Relaxed surfaces of Si3As4O12 (P1)

Miller indices refer to the conventional cell with roughly a = 4.8 Å, b = 4.8 Å, c = 13.4 Å, alpha = 91.0°, beta = 89.9°, gamma = 62.5°. A slab's termination, or an adsorbate's site, needn't be the most stable one. Unless it was free, the lattice is the bulk crystal's, which may come from another functional.

A (001) slab (8 As, 24 O and 6 Si atoms), relaxed in r2SCAN+rVV10 with the first 14 atoms held:
38
Lattice="4.7813 0 0 -0.3554 8.4885 0 0 0 27.3046" pbc="T T F"
As 2.168 3.852 11.873
As 4.381 8.096 11.873
O 1.467 0.378 12.426
O 3.68 4.622 12.426
O 1.295 4.099 13.404
O 3.508 8.344 13.404
Si 4.506 4.23 13.78
Si 1.937 8.474 13.78
O 3.93 2.85 14.368
O 1.362 7.094 14.368
O 2.117 1.104 14.93
O 4.33 5.348 14.93
Si 3.078 2.223 15.587
Si 0.509 6.467 15.587
As 0.257 2.153 7.804
As 1.671 7.693 8.018
O 0.804 0.526 8.409
O 0.843 6.166 8.424
O 3.45 2.003 8.538
O 0.945 3.402 8.953
O 2.524 7.972 9.54
As 0.261 4.953 9.63
As 2.778 1.237 10.064
O 1.548 5.206 10.873
O 4.252 1.133 11.071
O 4.393 7.58 16.315
O 2.219 3.329 16.368
O 4.14 1.58 16.612
O 1.432 5.791 16.716
Si 0.032 0.329 17.34
Si 1.691 4.385 17.457
O 1.566 0.663 17.79
O 0.337 3.752 18.101
O 2.758 4.807 18.618
O 3.621 8.412 18.689
As 2.498 0.647 19.315
O 3.052 2.337 19.313
As 3.976 3.858 19.453

A (001) slab (4 As, 12 O and 3 Si atoms), relaxed in r2SCAN+rVV10 with the first 9 atoms held:
19
Lattice="4.7865 0 0 -2.2106 4.2396 0 0 0 26.137" pbc="T T F"
O -1.658 3.493 10.822
Si -1.047 2.04 11.199
O 0.443 2.167 11.787
O 2.829 1.367 12.349
Si 1.393 1.701 13.006
O 0.88 0.361 13.745
O 1.464 2.902 14.085
Si 2.335 4.07 14.779
O 3.646 1.1 15.207
O -0.862 2.343 7.016
As 2.332 2.064 7.209
O 1.802 3.202 8.474
As 0.339 0.126 9.285
O 3.761 1.109 9.861
O -1.792 3.464 16.143
As 3.131 1.809 16.76
O -0.016 2.115 17.472
As 0.348 3.33 18.722
O 1.948 3.093 18.941
